Relaxed crystal structures

BeSbF5 (P-3m1), relaxed in r2SCAN+rVV10:
{"group": "P-3m1", "cell": {"a": 6.081, "c": 6.878}, "sites": [["Be", "2c", 0, 0, 0.2279], ["Sb", "2d", "1/3", "2/3", 0.1864], ["F", "1a", 0, 0, 0], ["F", "3e", 0.5, 0, 0], ["F", "6i", 0.1378, 0.8622, 0.303]]}

BeSbF5 (P4/n), relaxed in r2SCAN+rVV10:
{"group": "P4/n", "origin": 2, "cell": {"a": 6.457, "c": 4.823}, "sites": [["Be", "2b", 0.25, 0.75, 0.5], ["Sb", "2c", 0.25, 0.25, 0.7694], ["F", "2c", 0.25, 0.25, 0.3738], ["F", "8g", 0.322, 0.5708, 0.6925]]}

BeSbF5 (Pnma), relaxed in r2SCAN+rVV10:
{"group": "Pnma", "cell": {"a": 9.003, "b": 6.713, "c": 6.943}, "sites": [["Be", "4c", 0.8685, 0.25, 0.8567], ["Sb", "4c", 0.1847, 0.25, 0.1869], ["F", "4c", 0.7554, 0.25, 1.0292], ["F", "4c", 0.0283, 0.25, 0.9296], ["F", "8d", 0.8344, 0.0612, 0.7364], ["F", "4c", 0.9927, 0.25, 0.3065]]}

BeSbF5 (Pnma), relaxed in r2SCAN+rVV10:
{"group": "Pnma", "cell": {"a": 4.657, "b": 6.724, "c": 12.832}, "sites": [["Be", "4c", 0.067, 0.25, 0.3197], ["Sb", "4c", 0.0382, 0.75, 0.3974], ["F", "4c", 0.7552, 0.25, 0.2793], ["F", "8d", 0.1261, 0.0655, 0.3894], ["F", "4c", 0.3455, 0.75, 0.2954], ["F", "4c", 0.3343, 0.75, 0.5001]]}

BeSbF5 (Pnma), relaxed in r2SCAN+rVV10:
{"group": "Pnma", "cell": {"a": 4.66, "b": 6.724, "c": 12.628}, "sites": [["Be", "4c", 0.2017, 0.25, 0.321], ["Sb", "4c", 0.0547, 0.75, 0.4001], ["F", "4c", 0.5122, 0.25, 0.2797], ["F", "8d", 0.1371, 0.0663, 0.3921], ["F", "4c", 0.3615, 0.75, 0.2962], ["F", "4c", 0.3516, 0.75, 0.5039]]}

BeSbF5 (P21/c), relaxed in r2SCAN+rVV10:
{"group": "P2_1/c", "cell": {"a": 6.664, "b": 4.595, "c": 13.733, "beta": 113.65}, "sites": [["Be", "4e", 0.0798, 0.2066, 0.3202], ["Sb", "4e", 0.3404, 0.5409, 0.1024], ["F", "4e", 0.0117, 0.6305, 0.0949], ["F", "4e", 0.0378, 0.5249, 0.2823], ["F", "4e", 0.2782, 0.6478, 0.5027], ["F", "4e", 0.3294, 0.142, 0.3747], ["F", "4e", 0.3956, 0.6672, 0.7122]]}

BeSbF5 (P21), relaxed in r2SCAN+rVV10:
{"group": "P2_1", "cell": {"a": 6.53, "b": 4.562, "c": 6.813, "beta": 100.91}, "sites": [["Be", "2a", 0.0514, 0.2066, 0.1287], ["Sb", "2a", 0.5959, 0.0156, 0.2679], ["F", "2a", 0.0054, 0.5327, 0.0707], ["F", "2a", 0.2887, 0.1869, 0.2187], ["F", "2a", 0.9291, 0.0933, 0.2858], ["F", "2a", 0.6326, 0.3234, 0.4672], ["F", "2a", 0.6066, 0.3127, 0.0641]]}

BeSbF5 (P1), relaxed in r2SCAN+rVV10:
{"group": "P1", "cell": {"a": 4.672, "b": 4.494, "c": 11.359, "alpha": 80, "beta": 99.07, "gamma": 124.18}, "sites": [["Be", "1a", 0.328, 0.642, 0.043], ["Be", "1a", 0.6275, 0.3514, 0.9564], ["Sb", "1a", 0.418, 0.3373, 0.3417], ["Sb", "1a", 0.755, 0.4456, 0.6735], ["F", "1a", 0.4392, 0.0308, 0.0528], ["F", "1a", 0.0065, 0.4664, -0.0486], ["F", "1a", 0.6268, 0.6686, -0.0109], ["F", "1a", 0.2298, 0.4071, 0.1632], ["F", "1a", 0.4498, 0.245, 0.83], ["F", "1a", 0.832, 0.5505, 0.2616], ["F", "1a", 0.5514, 0.828, 0.3558], ["F", "1a", 0.8168, 0.4665, 0.4928], ["F", "1a", 0.6173, 0.944, 0.6874], ["F", "1a", 0.2959, 0.2897, 0.6003]]}

BeSbF5 (P1), relaxed in r2SCAN+rVV10:
{"group": "P1", "cell": {"a": 4.708, "b": 4.511, "c": 11.112, "alpha": 92.32, "beta": 78.9, "gamma": 124.18}, "sites": [["Be", "1a", 0.291, 0.64, 0.044], ["Be", "1a", 0.6621, 0.3423, 0.9555], ["Sb", "1a", 0.1621, 0.3568, 0.3475], ["Sb", "1a", 0.4748, 0.4295, 0.6794], ["F", "1a", 0.4022, 0.0305, 0.0564], ["F", "1a", 0.0433, 0.4628, 0.9502], ["F", "1a", 0.6292, 0.6598, 0.9849], ["F", "1a", 0.101, 0.4097, 0.1663], ["F", "1a", 0.5652, 0.212, 0.8296], ["F", "1a", 0.6344, 0.5703, 0.2598], ["F", "1a", 0.2769, 0.8434, 0.3634], ["F", "1a", 0.4491, 0.4936, 0.4978], ["F", "1a", 0.0811, 0.9187, 0.683], ["F", "1a", 0.765, 0.2783, 0.5949]]}

BeSbF5 (C2/m), relaxed in r2SCAN+rVV10:
{"group": "C2/m", "cell": {"a": 4.975, "b": 7.924, "c": 23.46, "beta": 101.97}, "sites": [["Be", "8j", 0.0728, 0.3262, 0.0677], ["Sb", "4i", 0.0447, 0, 0.2127], ["Sb", "4i", 1.0861, 0, 0.42], ["F", "4g", 0, 0.3198, 0], ["F", "4i", 0.6992, 0, 0.0865], ["F", "8j", 0.3016, 0.1959, 0.0891], ["F", "8j", 0.7535, 0.1673, 0.2019], ["F", "4i", 0.0715, 0, 0.2939], ["F", "8j", 0.3469, 0.1701, 0.407], ["F", "4i", 0.7504, 0, 0.4983]]}

BeSbF5 (P1), relaxed in r2SCAN+rVV10:
{"group": "P1", "cell": {"a": 4.601, "b": 4.506, "c": 11.428, "alpha": 79.36, "beta": 100.28, "gamma": 122.83}, "sites": [["Be", "1a", 0.329, 0.637, 0.043], ["Be", "1a", 0.6253, 0.3416, 0.9559], ["Sb", "1a", 0.1553, 0.351, 0.346], ["Sb", "1a", 0.1901, 0.4296, 0.6811], ["F", "1a", 0.4449, 0.0233, 0.0517], ["F", "1a", 0.0062, 0.4571, 0.9497], ["F", "1a", 0.6285, 0.6569, 0.9911], ["F", "1a", 0.2379, 0.41, 0.1634], ["F", "1a", 0.4191, 0.2311, 0.8334], ["F", "1a", 0.8758, 0.5424, 0.2716], ["F", "1a", 0.5391, 0.8487, 0.3555], ["F", "1a", 0.013, 0.4614, 0.4996], ["F", "1a", 0.8184, 0.9243, 0.6913], ["F", "1a", 0.4397, 0.2907, 0.6076]]}

BeSbF5 (P1), relaxed in r2SCAN+rVV10:
{"group": "P1", "cell": {"a": 4.627, "b": 4.532, "c": 11.214, "alpha": 91.02, "beta": 80.22, "gamma": 124.04}, "sites": [["Be", "1a", 0.971, 0.32, 0.044], ["Be", "1a", 0.3463, 0.0305, 0.9543], ["Sb", "1a", 0.1604, 0.4095, 0.346], ["Sb", "1a", 0.4691, 0.4706, 0.6771], ["F", "1a", 0.586, 0.2023, 0.0497], ["F", "1a", 0.2314, 0.6398, 0.9437], ["F", "1a", 0.0023, 0.0138, 0.998], ["F", "1a", 0.0968, 0.4413, 0.1642], ["F", "1a", 0.5527, 0.2483, 0.8299], ["F", "1a", 0.6387, 0.621, 0.2623], ["F", "1a", 0.281, 0.8957, 0.3553], ["F", "1a", 0.4572, 0.547, 0.4959], ["F", "1a", 0.074, 0.959, 0.6766], ["F", "1a", 0.7666, 0.3225, 0.5984]]}

BeSbF5 (P21), relaxed in r2SCAN:
{"group": "P2_1", "cell": {"a": 6.661, "b": 4.689, "c": 7.236, "beta": 98.74}, "sites": [["Be", "2a", 0.0373, 0.2066, 0.1222], ["Sb", "2a", 0.5709, 0.0526, 0.258], ["F", "2a", 0.0041, 0.5216, 0.0582], ["F", "2a", 0.2603, 0.1733, 0.2217], ["F", "2a", 0.8953, 0.1187, 0.262], ["F", "2a", 0.6015, 0.3471, 0.4471], ["F", "2a", 0.5736, 0.3572, 0.0756]]}

BeSbF5 (Pna21), relaxed in r2SCAN+rVV10:
{"group": "Pna2_1", "cell": {"a": 10.619, "b": 7.158, "c": 4.814}, "sites": [["Be", "4a", 0.0034, 0.1215, 0], ["Sb", "4a", 0.1642, 0.5003, 0.245], ["F", "4a", 0.0068, 0.4252, 0.43], ["F", "4a", 0.0289, 0.0355, 0.7091], ["F", "4a", 0.1122, 0.7463, 0.4882], ["F", "4a", 0.1262, 0.2242, 0.084], ["F", "4a", 0.2422, 0.384, 0.5645]]}
